Relaxed structures: Im-3m Na(100) on Pm-3m TaIr3(100)

4 cells of Na(100) on 5 of TaIr3(100), with [010] along [012]; the film is strained by +3.9% and +3.9% in the plane and −4.4% along its normal. The learned potential PET-MAD placed the film on the substrate, for up to three pairs of terminations. DFT then relaxed up to 6 Å on each side of the interface, with the rest of the substrate held and the rest of the film rigid, and the same atoms of each slab alone.

The interface (Ir45Na24Ta15), relaxed in r2SCAN+rVV10:
84
Lattice="3.886 7.772 0 -7.772 3.886 0 0 0 34.56" pbc="T T F"
Ir -1.941 1.939 6.948
Ir -5.827 5.825 6.948
Ir -1.941 5.825 6.948
Ir 1.945 5.825 6.948
Ir -1.941 9.711 6.948
Ta -7.767 3.884 6.953
Ta -3.881 3.884 6.953
Ta 0.005 3.884 6.953
Ta -3.881 7.77 6.953
Ta 0.005 7.77 6.953
Ir 0.002 1.939 8.831
Ir -5.827 3.885 8.832
Ir -1.941 3.885 8.832
Ir -3.884 5.825 8.831
Ir 0.002 5.825 8.831
Ir -5.827 7.771 8.832
Ir -1.941 7.771 8.832
Ir 1.945 7.771 8.832
Ir -3.884 9.711 8.831
Ir 0.002 9.711 8.831
Ta 0.001 -0.001 10.839
Ir -1.944 1.942 10.793
Ta -3.885 3.885 10.839
Ta 0.001 3.885 10.839
Ir -5.83 5.828 10.793
Ir -1.944 5.828 10.793
Ir 1.942 5.828 10.793
Ta -3.885 7.771 10.839
Ta 0 7.771 10.839
Ir -1.944 9.714 10.793
Ir -3.885 1.943 12.726
Ir 0.001 1.942 12.727
Ir -5.83 3.886 12.726
Ir -1.943 3.884 12.727
Ir 1.944 3.886 12.727
Ir -3.886 5.828 12.726
Ir -0.001 5.829 12.727
Ir -1.942 7.77 12.726
Ir 1.943 7.771 12.726
Ir -3.886 9.713 12.727
Ir -1.943 1.938 14.665
Ir -5.825 5.828 14.665
Ir -1.947 5.828 14.665
Ir 1.943 5.832 14.665
Ir -1.943 9.714 14.66
Ta -3.886 3.895 14.77
Ta 0 3.885 14.772
Ta -3.886 7.761 14.77
Ta 0.01 7.771 14.77
Ta 3.876 7.771 14.77
Ir 0.006 1.935 16.537
Ir -3.888 1.952 16.531
Ir -5.839 3.882 16.532
Ir -1.95 3.879 16.537
Ir -0.006 5.835 16.537
Ir -5.822 7.777 16.537
Ir -1.933 7.774 16.532
Ir -3.884 9.705 16.531
Ir -3.886 5.828 16.579
Ir 1.943 7.771 16.579
Na -1.595 2.181 18.946
Na -4.209 3.688 18.871
Na -1.721 5.497 18.939
Na 1.598 5.593 18.945
Na -6.049 6.159 18.939
Na -3.563 7.966 18.87
Na -0.185 8.096 18.871
Na -3.701 11.333 18.87
Na 0.001 3.888 21.83
Na -1.946 9.716 21.765
Na -3.888 5.83 21.888
Na 1.941 7.774 21.888
Na -2.916 2.916 23.926
Na -6.802 4.859 23.926
Na -0.973 6.802 23.926
Na -4.859 8.745 23.926
Na -0.014 3.872 25.915
Na -3.9 5.815 25.915
Na 1.929 7.758 25.915
Na -1.957 9.701 25.915
Na -2.928 2.905 27.911
Na -6.814 4.848 27.911
Na -0.985 6.791 27.911
Na -4.871 8.734 27.911

The strained slab of Im-3m Na(100) alone (Na24), relaxed in r2SCAN+rVV10:
24
Lattice="3.886 7.772 0 -7.772 3.886 0 0 0 23.04" pbc="T T F"
Na 0.003 3.896 6.077
Na -3.887 5.837 6.076
Na 1.942 7.776 6.078
Na -1.947 9.72 6.078
Na -2.915 2.921 8.156
Na -6.803 4.865 8.158
Na -0.976 6.805 8.162
Na -4.858 8.747 8.163
Na -0.004 3.89 10.302
Na -3.89 5.83 10.302
Na 1.939 7.777 10.3
Na -1.944 9.721 10.3
Na -2.919 2.917 12.509
Na -6.805 4.86 12.509
Na -0.976 6.803 12.509
Na -4.862 8.746 12.509
Na -0.016 3.874 14.498
Na -3.902 5.817 14.498
Na 1.927 7.76 14.498
Na -1.959 9.703 14.498
Na -2.93 2.907 16.495
Na -6.816 4.849 16.495
Na -0.988 6.793 16.495
Na -4.873 8.736 16.495

The interface (Ir45Na24Ta15), relaxed in r2SCAN+rVV10:
84
Lattice="3.886 7.772 0 -7.772 3.886 0 0 0 34.56" pbc="T T F"
Ir -3.883 1.944 6.941
Ir 0.003 1.944 6.941
Ir -5.825 3.883 6.941
Ir -1.939 3.883 6.941
Ir -3.883 5.83 6.941
Ir 0.003 5.83 6.941
Ir -5.825 7.769 6.941
Ir -1.939 7.769 6.941
Ir 1.947 7.769 6.941
Ir -3.883 9.716 6.941
Ta -7.771 3.886 8.728
Ta -3.885 3.887 8.728
Ta 0.002 3.887 8.728
Ta -3.885 7.772 8.728
Ta 0.001 7.773 8.728
Ir -1.944 1.941 8.77
Ir -5.83 5.827 8.77
Ir -1.944 5.827 8.77
Ir 1.942 5.827 8.77
Ir -1.944 9.713 8.77
Ir 0 1.941 10.741
Ir -5.829 3.886 10.742
Ir -1.943 3.886 10.742
Ir 1.943 3.886 10.742
Ir -3.886 5.827 10.741
Ir 0 5.827 10.741
Ir -1.943 7.772 10.742
Ir 1.943 7.772 10.742
Ir -3.886 9.713 10.741
Ir 0 9.713 10.741
Ta 0 0 12.641
Ta -3.886 3.885 12.641
Ta 0.001 3.886 12.641
Ta -3.885 7.77 12.641
Ta 0 7.771 12.639
Ir -1.942 1.942 12.67
Ir -5.829 5.829 12.671
Ir -1.943 5.829 12.67
Ir 1.942 5.828 12.67
Ir -1.941 9.715 12.67
Ir 0.006 1.942 14.645
Ir -5.827 3.892 14.644
Ir -1.942 3.885 14.644
Ir -3.891 5.829 14.644
Ir -0.002 5.833 14.641
Ir -5.83 7.766 14.645
Ir -1.939 7.772 14.64
Ir 1.939 7.771 14.64
Ir -3.886 9.714 14.64
Ir 0.003 9.71 14.642
Ta -3.879 3.876 16.456
Ta -0.005 3.896 16.457
Ta -3.878 7.782 16.458
Ta 0.001 7.773 16.509
Ta 3.88 7.763 16.458
Ir -1.931 1.928 16.57
Ir -5.828 5.828 16.623
Ir -1.954 5.843 16.569
Ir 1.931 5.824 16.562
Ir -1.931 9.72 16.562
Na -0.087 2.16 19.123
Na -3.767 5.628 19.115
Na 2.085 7.327 19.14
Na -3.255 2.26 19.194
Na -6.093 3.538 19.155
Na -0.592 5.545 19.181
Na -5.539 8.149 19.164
Na -2.071 8.244 19.15
Na -1.917 3.931 22.012
Na -5.802 5.867 22.036
Na 0.023 7.808 22.025
Na -3.865 9.761 21.989
Na -0.948 1.013 23.981
Na -4.834 2.956 23.981
Na 0.995 4.899 23.981
Na -2.891 6.842 23.981
Na -1.931 3.913 25.97
Na -5.817 5.856 25.97
Na 0.012 7.799 25.97
Na -3.874 9.742 25.97
Na -0.959 1.002 27.967
Na -4.845 2.945 27.967
Na 0.984 4.888 27.967
Na -2.902 6.831 27.967
